Relaxed structures: In0.25Ga0.75As0.125P0.875/In0.1875Al0.3125Ga0.5As on GaAs(001)

Each layer is strained to the substrate's lattice, and an alloy is one quasirandom cell.

A superlattice of the two layers (Al8As27Ga30In10P21), relaxed in r2SCAN:
96
Lattice="7.9917 0 0 0 7.9917 0 0 0 33.9509" pbc="T T T"
In -0.001 4.003 0.712
Ga 3.997 4.013 0.704
In 0.006 7.978 0.704
Ga 3.993 7.967 0.707
P 2.114 4.005 2.126
P 5.878 4.015 2.114
P 2.1 7.974 2.148
P 5.893 7.965 2.118
Ga 2.101 2.007 3.43
Ga 5.896 1.997 3.376
Ga 2.052 5.974 3.481
Ga 5.94 5.986 3.464
As 7.966 2.072 4.675
P 7.981 5.91 4.726
P 4.03 1.99 4.821
P 4.006 6.003 4.862
Ga 4.055 3.983 6.136
Ga 7.92 4.013 6.145
Ga 4.018 0.018 6.179
In 7.97 7.97 6.201
As 2.008 3.91 7.463
P 2.112 0.092 7.552
P 5.969 4.001 7.553
P 5.878 7.984 7.636
Ga 2.052 1.978 8.949
Ga 5.947 2.008 8.918
Ga 5.932 5.98 8.936
In 2.052 6.013 8.969
P 7.989 1.989 10.157
P 7.88 5.997 10.252
P 4.01 2.004 10.355
P 4.101 5.986 10.442
Ga 4.033 0.009 11.735
In 7.966 0.025 11.738
Ga 4.021 3.982 11.721
In 7.975 3.966 11.726
P 2.117 3.995 13.115
P 2.107 7.987 13.132
P 5.894 0.013 13.192
P 5.881 3.974 13.159
Ga 2.101 2.005 14.434
Ga 5.897 2.007 14.482
Ga 2.058 5.98 14.453
Ga 5.939 5.975 14.468
As 0.013 2.086 15.736
P 0.005 5.905 15.705
P 3.988 1.991 15.889
P 3.996 5.999 15.862
Ga 3.995 4.005 17.175
Al 0.004 4.051 17.174
In 0.004 7.944 17.205
Al 3.996 7.982 17.212
As 2.01 4.029 18.597
As 5.983 4.013 18.603
As 2.097 7.974 18.725
As 5.901 7.983 18.729
Ga 2.025 2.042 20.032
Ga 5.963 2.038 20.069
Al 2.032 5.964 20.099
Ga 5.948 5.96 20.103
As 0.018 2.087 21.409
As 3.973 2.018 21.513
As -0.001 5.902 21.452
As 3.988 5.988 21.576
Ga 0.018 3.976 22.943
In 0.028 0.017 22.961
Ga 3.979 0.029 22.97
Ga 3.979 3.979 22.963
As 5.99 3.911 24.326
As 5.907 0.101 24.439
As 2.005 3.994 24.412
As 2.095 7.99 24.533
Al 2.02 2.033 25.888
Ga 5.956 2.044 25.887
Al 2.031 5.956 25.897
In 5.964 5.964 25.902
As 7.986 2.096 27.264
As 3.988 2.023 27.361
As 0.102 5.893 27.366
As 3.897 5.982 27.46
In 0.017 0.028 28.84
Al 3.982 0.028 28.807
Al 0.013 3.966 28.837
Ga 3.982 3.976 28.842
As 5.879 0.004 30.321
As 2.008 3.967 30.282
As 5.979 3.987 30.255
As 2.12 0.02 30.356
Ga 5.937 2.008 31.721
Al 2.042 5.975 31.698
Ga 5.938 5.978 31.706
Ga 2.052 2.011 31.755
As 7.983 1.997 33.041
As 0.001 5.988 33.009
As 4.001 2.005 33.246
As 3.983 5.979 33.199
